Relaxed crystal structures

C3H5NS2 (P-1), relaxed in r2SCAN+rVV10:
{"group": "P-1", "cell": {"a": 5.375, "b": 6.379, "c": 7.524, "alpha": 84.54, "beta": 75.54, "gamma": 72}, "sites": [["C", "2i", 0.0726, 0.1554, 0.2297], ["C", "2i", 0.1091, 0.461, 0.6995], ["C", "2i", 0.3083, 0.241, 0.1252], ["H", "2i", -0.0022, 0.0821, 0.136], ["H", "2i", 0.1351, 0.0293, 0.332], ["H", "2i", 0.3133, 0.6828, 0.5923], ["H", "2i", 0.3554, 0.2137, 0.978], ["H", "2i", 0.4873, 0.1646, 0.1786], ["N", "2i", 0.1424, 0.6595, 0.6796], ["S", "2i", 0.2036, 0.5365, 0.162], ["S", "2i", 0.3306, 0.2275, 0.6079]]}

La(CO3)(NO3) (P-6m2), relaxed in r2SCAN+rVV10:
{"group": "P-6m2", "cell": {"a": 5.042, "c": 4.745}, "sites": [["La", "1a", 0, 0, 0], ["C", "1c", "1/3", "2/3", 0], ["O", "3j", 0.4798, 0.5202, 0], ["N", "1f", "2/3", "1/3", 0.5], ["O", "3k", 0.8103, 0.1897, 0.5]]}

(NF3)(CF4) (R3m), relaxed in r2SCAN+rVV10:
{"group": "R3m", "cell": {"a": 7.382, "c": 7.963}, "sites": [["C", "3a", 0, 0, 0], ["F", "3a", 0, 0, 0.1661], ["F", "9b", -0.0977, 0.0977, -0.0555], ["N", "3a", 0, 0, 0.5648], ["F", "9b", -0.097, 0.097, 0.4874]]}

(CF4)(NOF3) (R3m), relaxed in r2SCAN+rVV10:
{"group": "R3m", "cell": {"a": 7.244, "c": 8.934}, "sites": [["C", "3a", 0, 0, 0], ["F", "3a", 0, 0, 0.148], ["F", "9b", -0.0996, 0.0996, -0.0497], ["N", "3a", 0, 0, 0.5192], ["O", "3a", 0, 0, 0.648], ["F", "9b", -0.1019, 0.1019, 0.4443]]}

(CF4)(NOF3) (P1), relaxed in r2SCAN+rVV10:
{"group": "P1", "cell": {"a": 4.161, "b": 4.605, "c": 7.328, "alpha": 82.94, "beta": 73.89, "gamma": 63.71}, "sites": [["C", "1a", 0, 0, 0], ["F", "1a", 0.1497, 0.9241, 0.1471], ["F", "1a", 0.2167, 0.0794, 0.8537], ["F", "1a", 0.6696, 0.2484, 0.0456], ["F", "1a", 0.9648, 0.748, 0.954], ["N", "1a", 0.9131, 0.4724, 0.4935], ["O", "1a", 0.2008, 0.2581, 0.4537], ["F", "1a", 0.7044, 0.5882, 0.3505], ["F", "1a", 0.6382, 0.4293, 0.6516], ["F", "1a", 0.8909, 0.7721, 0.5481]]}

(NO)(CO2)(BF4) (P21/m), relaxed in r2SCAN+rVV10:
{"group": "P2_1/m", "cell": {"a": 6.887, "b": 5.416, "c": 7.397, "beta": 120.54}, "sites": [["B", "2e", -0.0033, 0.25, 0.6808], ["F", "2e", 0.7695, 0.25, 0.5325], ["F", "2e", 0.1329, 0.25, 0.5948], ["F", "4f", 0.0493, 0.0392, 0.8145], ["N", "2e", 0.1914, 0.25, 0.218], ["O", "2e", 0.331, 0.25, 0.3775], ["C", "2e", 0.5781, 0.25, 0.9543], ["O", "2e", 0.6332, 0.25, 0.8299], ["O", "2e", 0.5219, 0.25, 0.078]]}

CNOF5 (P1), relaxed in r2SCAN+rVV10:
{"group": "P1", "cell": {"a": 4.443, "b": 4.403, "c": 5.823, "alpha": 90.99, "beta": 89.34, "gamma": 68.12}, "sites": [["C", "1a", 0, 0, 0], ["F", "1a", 0.1576, 1.0317, 0.1845], ["F", "1a", 0.1546, 0.0388, 0.8142], ["F", "1a", 0.7004, 0.2249, 0.008], ["F", "1a", 0.9858, 0.7044, 0.9933], ["N", "1a", 0.5746, 0.3547, 0.5142], ["O", "1a", 0.3078, 0.4816, 0.4906], ["F", "1a", 0.6707, 0.9624, 0.5002]]}

SiC2N2O6F6 (P-3m1), relaxed in r2SCAN+rVV10:
{"group": "P-3m1", "cell": {"a": 5.914, "c": 9.815}, "sites": [["Si", "1a", 0, 0, 0], ["F", "6i", 0.1352, 0.8648, 0.0993], ["N", "2d", "1/3", "2/3", 1.0059], ["O", "2d", "1/3", "2/3", 0.8953], ["O", "2d", "1/3", "2/3", 0.3152], ["C", "2d", "1/3", "2/3", 0.433], ["O", "2d", "1/3", "2/3", 0.5519]]}

Na2SiC2O4F6 (P-3m1), relaxed in r2SCAN+rVV10:
{"group": "P-3m1", "cell": {"a": 5.174, "c": 10.902}, "sites": [["Si", "1a", 0, 0, 0], ["F", "6i", 0.155, 0.845, 0.0883], ["Na", "2d", "1/3", "2/3", 0.9237], ["O", "2d", "1/3", "2/3", 0.3219], ["C", "2d", "1/3", "2/3", 0.4279], ["O", "2d", "1/3", "2/3", 0.5351]]}

(NO)(CO2)(BF4) (P21/m), relaxed in r2SCAN+rVV10:
{"group": "P2_1/m", "cell": {"a": 12.056, "b": 5.243, "c": 4.471, "beta": 116.17}, "sites": [["B", "2e", 0.166, 0.25, 0.3356], ["F", "2e", 0.2627, 0.25, 0.2513], ["F", "2e", 0.0534, 0.25, 0.0295], ["F", "4f", 0.1665, 0.0305, 0.5134], ["N", "2e", 0.0991, 0.75, 0.8129], ["O", "2e", 0.1842, 0.75, 1.0383], ["C", "2e", 0.4999, 0.25, 0.2496], ["O", "2e", 0.4327, 0.25, -0.0325], ["O", "2e", 0.5682, 0.25, 0.5313]]}

(NO)(CO2)(BF4) (P-1), relaxed in r2SCAN+rVV10:
{"group": "P-1", "cell": {"a": 12.022, "b": 5.286, "c": 4.467, "alpha": 89.19, "beta": 116.05, "gamma": 97.1}, "sites": [["B", "2i", 0.1675, 0.2581, 0.3513], ["F", "2i", 0.2636, 0.2315, 0.2708], ["F", "2i", 0.0578, 0.2815, 0.0433], ["F", "2i", 0.1404, 0.0494, 0.5097], ["F", "2i", 0.1937, 0.4857, 0.5443], ["N", "2i", 0.1045, 0.6851, 0.8272], ["O", "2i", 0.1874, 0.7657, 0.0412], ["C", "2i", 0.4994, 0.2475, 0.2593], ["O", "2i", 0.4323, 0.2285, 0.9765], ["O", "2i", 0.5672, 0.2657, 0.5422]]}
